Relaxed structures from a DFT study of the reaction GeCl2(g) → GeCl2* (addition to dangling bonds; the Ge atom bridges the two sites) at neighbouring atoms of two dimers in one row (bare Ge and bare Ge) on clean Si(001)-2×1

They can include metastable forms and reference structures, such as a clean host or a free molecule. Learned potentials proposed many of the starting structures, and made any amorphous part.

A slab (Ge2H32Si110), relaxed in r2SCAN+rVV10 with the first 64 atoms held:
144
Lattice="15.3748 0 0 0 15.3748 0 0 0 27.5" pbc="T T F"
H 1.922 0.789 6
H 5.766 0.789 6
H 9.609 0.789 6
H 13.453 0.789 6
H 1.922 3.055 6
H 5.766 3.055 6
H 9.609 3.055 6
H 13.453 3.055 6
H 1.922 4.633 6
H 5.766 4.633 6
H 9.609 4.633 6
H 13.453 4.633 6
H 1.922 6.899 6
H 5.766 6.899 6
H 9.609 6.899 6
H 13.453 6.899 6
H 1.922 8.476 6
H 5.766 8.476 6
H 9.609 8.476 6
H 13.453 8.476 6
H 1.922 10.742 6
H 5.766 10.742 6
H 9.609 10.742 6
H 13.453 10.742 6
H 1.922 12.32 6
H 5.766 12.32 6
H 9.609 12.32 6
H 13.453 12.32 6
H 1.922 14.586 6
H 5.766 14.586 6
H 9.609 14.586 6
H 13.453 14.586 6
Si 1.922 1.922 6.968
Si 5.766 1.922 6.968
Si 9.609 1.922 6.968
Si 13.453 1.922 6.968
Si 1.922 5.766 6.968
Si 5.766 5.766 6.968
Si 9.609 5.766 6.968
Si 13.453 5.766 6.968
Si 1.922 9.609 6.968
Si 5.766 9.609 6.968
Si 9.609 9.609 6.968
Si 13.453 9.609 6.968
Si 1.922 13.453 6.968
Si 5.766 13.453 6.968
Si 9.609 13.453 6.968
Si 13.453 13.453 6.968
Si 0 1.922 8.327
Si 3.844 1.922 8.327
Si 7.687 1.922 8.327
Si 11.531 1.922 8.327
Si 0 5.766 8.327
Si 3.844 5.766 8.327
Si 7.687 5.766 8.327
Si 11.531 5.766 8.327
Si 0 9.609 8.327
Si 3.844 9.609 8.327
Si 7.687 9.609 8.327
Si 11.531 9.609 8.327
Si 0 13.453 8.327
Si 3.844 13.453 8.327
Si 7.687 13.453 8.327
Si 11.531 13.453 8.327
Si 3.908 0.001 9.679
Si 7.673 -0.002 9.688
Si 11.593 -0.001 9.684
Si 15.36 0.001 9.683
Si 3.858 3.843 9.684
Si 7.622 3.844 9.682
Si 11.547 3.844 9.684
Si 15.311 3.843 9.681
Si 3.91 7.686 9.681
Si 7.674 7.689 9.689
Si 11.591 7.689 9.686
Si 15.359 7.687 9.684
Si 3.86 11.531 9.684
Si 7.622 11.531 9.682
Si 11.548 11.531 9.684
Si 15.313 11.531 9.679
Si 1.954 0.001 10.938
Si 1.889 3.843 10.941
Si 9.578 3.845 10.94
Si 1.955 7.687 10.938
Si 1.891 11.531 10.939
Si 9.579 11.53 10.939
Si 9.639 7.696 10.956
Si 9.641 15.367 10.951
Si 5.791 0.002 11.138
Si 13.483 0.001 11.138
Si 5.734 3.841 11.139
Si 13.425 3.843 11.139
Si 5.794 7.686 11.143
Si 13.482 7.686 11.139
Si 5.735 11.533 11.14
Si 13.428 11.531 11.136
Si 1.92 1.92 12.267
Si 9.608 1.922 12.268
Si 1.92 5.766 12.266
Si 9.611 5.765 12.274
Si 1.922 9.608 12.265
Si 9.607 9.623 12.286
Si 9.604 13.44 12.279
Si 1.921 13.454 12.264
Si 5.763 1.921 12.549
Si 13.453 1.922 12.546
Si 13.452 5.763 12.547
Si 5.762 9.61 12.546
Si 13.459 9.611 12.542
Si 5.763 13.458 12.546
Si 13.459 13.453 12.542
Si 5.761 5.761 12.55
Si 3.735 1.815 13.803
Si 11.426 1.817 13.801
Si 0.104 2.026 13.803
Si 7.79 2.026 13.801
Si 7.789 5.62 13.794
Si 0.105 5.659 13.801
Si 3.735 5.872 13.803
Si 11.431 5.877 13.809
Si 3.737 9.502 13.8
Si 11.444 9.508 13.808
Si 0.108 9.716 13.799
Si 7.78 9.748 13.802
Si 0.108 13.345 13.8
Si 7.781 13.354 13.806
Si 11.437 13.547 13.799
Si 3.736 13.564 13.8
Si 0.988 -0.001 14.54
Si 8.679 -0.002 14.514
Si 2.845 3.843 14.532
Si 10.544 3.846 14.541
Si 0.99 7.687 14.537
Si 2.851 11.533 14.531
Ge 8.655 7.687 14.599
Si 10.565 11.528 14.558
Si 10.9 15.369 15.247
Si 3.213 0 15.263
Si 0.622 3.843 15.259
Si 8.318 3.829 15.262
Si 3.215 7.688 15.262
Si 10.961 7.693 15.287
Si 0.629 11.53 15.257
Ge 8.269 11.546 15.407

A slab (Cl2Ge3H34Si110), relaxed in r2SCAN+rVV10 with the first 64 atoms held:
149
Lattice="15.3748 0 0 0 15.3748 0 0 0 27.5" pbc="T T F"
H 1.922 0.789 6
H 5.766 0.789 6
H 9.609 0.789 6
H 13.453 0.789 6
H 1.922 3.055 6
H 5.766 3.055 6
H 9.609 3.055 6
H 13.453 3.055 6
H 1.922 4.633 6
H 5.766 4.633 6
H 9.609 4.633 6
H 13.453 4.633 6
H 1.922 6.899 6
H 5.766 6.899 6
H 9.609 6.899 6
H 13.453 6.899 6
H 1.922 8.476 6
H 5.766 8.476 6
H 9.609 8.476 6
H 13.453 8.476 6
H 1.922 10.742 6
H 5.766 10.742 6
H 9.609 10.742 6
H 13.453 10.742 6
H 1.922 12.32 6
H 5.766 12.32 6
H 9.609 12.32 6
H 13.453 12.32 6
H 1.922 14.586 6
H 5.766 14.586 6
H 9.609 14.586 6
H 13.453 14.586 6
Si 1.922 1.922 6.968
Si 5.766 1.922 6.968
Si 9.609 1.922 6.968
Si 13.453 1.922 6.968
Si 1.922 5.766 6.968
Si 5.766 5.766 6.968
Si 9.609 5.766 6.968
Si 13.453 5.766 6.968
Si 1.922 9.609 6.968
Si 5.766 9.609 6.968
Si 9.609 9.609 6.968
Si 13.453 9.609 6.968
Si 1.922 13.453 6.968
Si 5.766 13.453 6.968
Si 9.609 13.453 6.968
Si 13.453 13.453 6.968
Si 0 1.922 8.327
Si 3.844 1.922 8.327
Si 7.687 1.922 8.327
Si 11.531 1.922 8.327
Si 0 5.766 8.327
Si 3.844 5.766 8.327
Si 7.687 5.766 8.327
Si 11.531 5.766 8.327
Si 0 9.609 8.327
Si 3.844 9.609 8.327
Si 7.687 9.609 8.327
Si 11.531 9.609 8.327
Si 0 13.453 8.327
Si 3.844 13.453 8.327
Si 7.687 13.453 8.327
Si 11.531 13.453 8.327
Si 3.903 -0.001 9.685
Si 7.671 -0.002 9.694
Si 15.349 0 9.689
Si 3.864 3.845 9.691
Si 7.629 3.848 9.695
Si 11.531 3.849 9.698
Si 15.31 3.842 9.68
Si 3.898 7.68 9.673
Si 7.666 7.685 9.679
Si 11.601 7.677 9.672
Si 15.363 7.684 9.681
Si 3.859 11.537 9.677
Si 7.637 11.532 9.68
Si 11.57 11.543 9.669
Si 15.323 11.535 9.676
Si 11.573 15.368 9.701
Si 1.889 3.839 10.938
Si 1.953 7.682 10.943
Si 9.644 7.669 10.916
Si 1.897 11.529 10.941
Si 9.61 11.557 10.915
Si 1.947 15.373 10.942
Si 9.568 3.87 10.988
Si 9.618 15.358 10.988
Si 5.791 0.001 11.148
Si 13.421 3.836 11.136
Si 5.778 7.668 11.123
Si 13.486 7.681 11.129
Si 5.737 11.542 11.122
Si 13.443 11.545 11.128
Si 5.742 3.85 11.159
Si 13.47 15.372 11.151
Si 9.702 9.613 12.159
Si 1.919 1.92 12.269
Si 9.596 1.929 12.296
Si 1.913 5.758 12.267
Si 9.552 5.808 12.324
Si 1.941 9.606 12.267
Si 9.604 13.421 12.321
Si 1.916 13.45 12.269
Si 13.457 5.758 12.537
Si 5.737 9.606 12.482
Si 13.495 9.614 12.51
Si 5.757 1.922 12.562
Si 13.446 1.923 12.559
Si 5.763 5.773 12.581
Si 5.748 13.45 12.557
Si 13.442 13.453 12.563
Si 7.845 9.609 13.515
Si 11.465 9.616 13.716
Si 3.728 1.814 13.812
Si 11.419 1.823 13.827
Si 0.104 2.024 13.805
Si 7.779 2.032 13.829
Si 0.099 5.645 13.803
Si 11.426 5.816 13.785
Si 3.722 5.869 13.807
Si 3.752 9.498 13.808
Si 0.122 9.72 13.789
Si 0.102 13.338 13.806
Si 11.407 13.501 13.82
Si 3.724 13.56 13.808
Si 7.772 5.715 13.891
Si 7.754 13.405 13.855
Si 2.842 3.842 14.547
Si 0.981 7.68 14.517
Si 2.862 11.523 14.547
Si 0.988 15.367 14.538
Si 8.703 0.031 14.58
Si 10.488 3.829 14.565
Si 10.829 7.749 14.988
Ge 8.38 7.816 14.997
Ge 8.465 11.381 14.998
Si 10.906 11.511 14.972
Si 10.92 15.357 15.24
Si 3.21 -0.001 15.27
Si 0.616 3.836 15.269
Si 8.277 3.85 15.27
Si 3.193 7.685 15.251
Si 0.632 11.523 15.266
H 11.381 7.763 16.373
H 11.414 11.448 16.373
Ge 7.805 9.632 16.7
Cl 5.644 9.757 17.022
Cl 8.698 9.623 18.681

A slab (Cl2Ge3H32Si110), relaxed in r2SCAN+rVV10 with the first 64 atoms held:
147
Lattice="15.3748 0 0 0 15.3748 0 0 0 27.5" pbc="T T F"
H 1.922 0.789 6
H 5.766 0.789 6
H 9.609 0.789 6
H 13.453 0.789 6
H 1.922 3.055 6
H 5.766 3.055 6
H 9.609 3.055 6
H 13.453 3.055 6
H 1.922 4.633 6
H 5.766 4.633 6
H 9.609 4.633 6
H 13.453 4.633 6
H 1.922 6.899 6
H 5.766 6.899 6
H 9.609 6.899 6
H 13.453 6.899 6
H 1.922 8.476 6
H 5.766 8.476 6
H 9.609 8.476 6
H 13.453 8.476 6
H 1.922 10.742 6
H 5.766 10.742 6
H 9.609 10.742 6
H 13.453 10.742 6
H 1.922 12.32 6
H 5.766 12.32 6
H 9.609 12.32 6
H 13.453 12.32 6
H 1.922 14.586 6
H 5.766 14.586 6
H 9.609 14.586 6
H 13.453 14.586 6
Si 1.922 1.922 6.968
Si 5.766 1.922 6.968
Si 9.609 1.922 6.968
Si 13.453 1.922 6.968
Si 1.922 5.766 6.968
Si 5.766 5.766 6.968
Si 9.609 5.766 6.968
Si 13.453 5.766 6.968
Si 1.922 9.609 6.968
Si 5.766 9.609 6.968
Si 9.609 9.609 6.968
Si 13.453 9.609 6.968
Si 1.922 13.453 6.968
Si 5.766 13.453 6.968
Si 9.609 13.453 6.968
Si 13.453 13.453 6.968
Si 0 1.922 8.327
Si 3.844 1.922 8.327
Si 7.687 1.922 8.327
Si 11.531 1.922 8.327
Si 0 5.766 8.327
Si 3.844 5.766 8.327
Si 7.687 5.766 8.327
Si 11.531 5.766 8.327
Si 0 9.609 8.327
Si 3.844 9.609 8.327
Si 7.687 9.609 8.327
Si 11.531 9.609 8.327
Si 0 13.453 8.327
Si 3.844 13.453 8.327
Si 7.687 13.453 8.327
Si 11.531 13.453 8.327
Si 3.902 0 9.684
Si 15.35 0.001 9.687
Si 3.863 3.845 9.691
Si 7.626 3.849 9.693
Si 11.529 3.849 9.697
Si 15.31 3.842 9.677
Si 3.899 7.679 9.672
Si 7.668 7.684 9.682
Si 11.598 7.677 9.674
Si 15.364 7.684 9.68
Si 3.86 11.538 9.676
Si 7.642 11.531 9.685
Si 11.57 11.542 9.67
Si 15.324 11.535 9.676
Si 7.668 15.373 9.692
Si 11.57 15.368 9.702
Si 1.888 3.839 10.937
Si 1.954 7.683 10.941
Si 9.645 7.663 10.928
Si 1.899 11.529 10.94
Si 9.616 11.552 10.928
Si 1.947 15.373 10.942
Si 9.565 3.869 10.986
Si 9.613 15.354 10.989
Si 5.789 0.003 11.146
Si 13.47 0 11.147
Si 13.421 3.837 11.132
Si 5.777 7.666 11.121
Si 13.487 7.683 11.127
Si 5.737 11.545 11.121
Si 13.444 11.547 11.127
Si 5.741 3.85 11.158
Si 9.7 9.606 12.175
Si 1.914 1.92 12.268
Si 9.59 1.926 12.288
Si 1.913 5.758 12.264
Si 9.549 5.802 12.336
Si 1.944 9.606 12.267
Si 9.603 13.418 12.332
Si 1.917 13.45 12.268
Si 13.466 5.759 12.531
Si 5.73 9.605 12.476
Si 13.506 9.616 12.507
Si 5.757 1.923 12.562
Si 13.446 1.926 12.553
Si 5.763 5.771 12.582
Si 5.748 13.453 12.556
Si 13.45 13.457 12.558
Si 7.829 9.611 13.514
Si 11.489 9.625 13.724
Si 3.726 1.814 13.808
Si 11.415 1.835 13.81
Si 0.1 2.026 13.807
Si 7.778 2.039 13.828
Si 0.102 5.645 13.803
Si 11.444 5.815 13.788
Si 3.721 5.869 13.804
Si 3.753 9.498 13.808
Si 0.128 9.723 13.79
Si 0.107 13.339 13.805
Si 11.422 13.523 13.816
Si 3.725 13.562 13.807
Si 7.767 5.707 13.897
Si 7.749 13.41 13.858
Si 2.839 3.841 14.544
Si 0.982 7.681 14.517
Si 2.865 11.524 14.545
Si 0.985 15.371 14.539
Si 8.7 0.038 14.575
Si 10.492 3.84 14.56
Si 10.808 7.748 14.938
Si 10.892 11.529 14.922
Ge 8.362 7.814 14.994
Ge 8.462 11.384 14.993
Si 10.919 0.001 15.23
Si 3.208 0 15.268
Si 0.614 3.837 15.272
Si 8.281 3.85 15.283
Si 3.195 7.684 15.25
Si 0.636 11.525 15.268
Ge 7.813 9.637 16.703
Cl 5.652 9.764 17.028
Cl 8.709 9.621 18.682
